Relaxed crystal structures

Sc3Cu2Hg4 (P-6), relaxed in r2SCAN:
{"group": "P-6", "cell": {"a": 7.567, "c": 3.455}, "sites": [["Sc", "3j", 0.0197, 0.4071, 0], ["Cu", "1a", 0, 0, 0], ["Cu", "1d", "1/3", "2/3", 0.5], ["Hg", "1f", "2/3", "1/3", 0.5], ["Hg", "3k", 0.0149, 0.7384, 0.5]]}

Sc2Cu2In (P4/mbm), relaxed in r2SCAN:
{"group": "P4/mbm", "cell": {"a": 7.211, "c": 3.442}, "sites": [["Sc", "4h", 0.1681, 0.6681, 0.5], ["Cu", "4g", 0.3772, 0.8772, 0], ["In", "2a", 0, 0, 0]]}

ScCu2Be (Fm-3m), relaxed in r2SCAN:
{"group": "Fm-3m", "cell": {"a": 5.971}, "sites": [["Sc", "4a", 0, 0, 0], ["Be", "4b", 0.5, 0.5, 0.5], ["Cu", "8c", 0.25, 0.25, 0.25]]}

Sc4CuSb4 (P-43m), relaxed in r2SCAN:
{"group": "P-43m", "cell": {"a": 5.982}, "sites": [["Cu", "1a", 0, 0, 0], ["Sc", "4e", 0.2614, 0.2614, 0.2614], ["Sb", "4e", 0.7499, 0.7499, 0.7499]]}

ScCuAg (P4/nmm), relaxed in r2SCAN:
{"group": "P4/nmm", "origin": 2, "cell": {"a": 3.402, "c": 8.679}, "sites": [["Cu", "2c", 0.25, 0.25, 0.0743], ["Sc", "2c", 0.25, 0.25, 0.7691], ["Ag", "2c", 0.25, 0.25, 0.4108]]}

Sc4Mg3Cu2 (I4/mmm), no spin, relaxed in r2SCAN:
{"group": "I4/mmm", "cell": {"a": 3.329, "c": 33.279}, "sites": [["Mg", "2a", 0, 0, 0], ["Sc", "4e", 0, 0, 0.4353], ["Mg", "4e", 0, 0, 0.1265], ["Sc", "4e", 0, 0, 0.3108], ["Cu", "4e", 0, 0, 0.2306]]}

ScCuGe (F-43m), no spin, relaxed in r2SCAN:
{"group": "F-43m", "cell": {"a": 5.913}, "sites": [["Sc", "4a", 0, 0, 0], ["Ge", "4b", 0.5, 0.5, 0.5], ["Cu", "4c", 0.25, 0.25, 0.25]]}

ScCuGe (R3m), relaxed in r2SCAN:
{"group": "R3m", "cell": {"a": 4.142, "c": 30.301}, "sites": [["Ge", "3a", 0, 0, 0], ["Ge", "3a", 0, 0, 0.7784], ["Ge", "3a", 0, 0, 0.2203], ["Cu", "3a", 0, 0, 0.6949], ["Cu", "3a", 0, 0, 0.1314], ["Cu", "3a", 0, 0, 0.9079], ["Sc", "3a", 0, 0, 0.3943], ["Sc", "3a", 0, 0, 0.5049], ["Sc", "3a", 0, 0, 0.6123]]}

ScCuSn (R3m), relaxed in r2SCAN:
{"group": "R3m", "cell": {"a": 4.374, "c": 31.621}, "sites": [["Sn", "3a", 0, 0, 0], ["Sn", "3a", 0, 0, 0.7788], ["Sn", "3a", 0, 0, 0.2215], ["Cu", "3a", 0, 0, 0.6946], ["Cu", "3a", 0, 0, 0.1352], ["Cu", "3a", 0, 0, 0.9125], ["Sc", "3a", 0, 0, 0.3924], ["Sc", "3a", 0, 0, 0.5034], ["Sc", "3a", 0, 0, 0.6115]]}

ScCuSn (P63mc), no spin, relaxed in r2SCAN:
{"group": "P6_3mc", "cell": {"a": 4.379, "c": 6.892}, "sites": [["Sc", "2a", 0, 0, 0], ["Cu", "2b", "2/3", "1/3", 0.3355], ["Sn", "2b", "1/3", "2/3", 0.2316]]}

Sc3Cu2Sn3 (P3m1), no spin, relaxed in r2SCAN:
{"group": "P3m1", "cell": {"a": 4.355, "c": 10.489}, "sites": [["Sn", "1a", 0, 0, 0], ["Cu", "1b", "1/3", "2/3", 0.0862], ["Sc", "1c", "2/3", "1/3", 0.1716], ["Sn", "1b", "1/3", "2/3", 0.3438], ["Cu", "1c", "2/3", "1/3", 0.4261], ["Sc", "1a", 0, 0, 0.529], ["Sn", "1c", "2/3", "1/3", 0.6778], ["Sc", "1b", "1/3", "2/3", 0.8247]]}

Sc3Cu4Sn3 (P3m1), relaxed in r2SCAN:
{"group": "P3m1", "cell": {"a": 4.427, "c": 10.835}, "sites": [["Sn", "1a", 0, 0, 0], ["Cu", "1b", "1/3", "2/3", 0.0824], ["Sc", "1c", "2/3", "1/3", 0.1698], ["Sn", "1b", "1/3", "2/3", 0.3326], ["Cu", "1c", "2/3", "1/3", 0.4125], ["Sc", "1a", 0, 0, 0.4957], ["Sn", "1c", "2/3", "1/3", 0.6578], ["Cu", "1a", 0, 0, 0.7436], ["Sc", "1b", "1/3", "2/3", 0.8216], ["Cu", "1c", "2/3", "1/3", 0.9145]]}

ScCuGe (R3m), no spin, relaxed in r2SCAN:
{"group": "R3m", "cell": {"a": 4.113, "c": 30.866}, "sites": [["Ge", "3a", 0, 0, 0], ["Ge", "3a", 0, 0, 0.1243], ["Ge", "3a", 0, 0, 0.223], ["Cu", "3a", 0, 0, 0.6944], ["Cu", "3a", 0, 0, 0.7771], ["Cu", "3a", 0, 0, 0.9074], ["Sc", "3a", 0, 0, 0.3937], ["Sc", "3a", 0, 0, 0.5067], ["Sc", "3a", 0, 0, 0.6134]]}

Sc2Cu5Al (R-3m), relaxed in r2SCAN:
{"group": "R-3m", "cell": {"a": 4.316, "c": 21.241}, "sites": [["Al", "3a", 0, 0, 0], ["Cu", "3b", 0, 0, 0.5], ["Cu", "6c", 0, 0, 0.1236], ["Sc", "6c", 0, 0, 0.2476], ["Cu", "6c", 0, 0, 0.374]]}
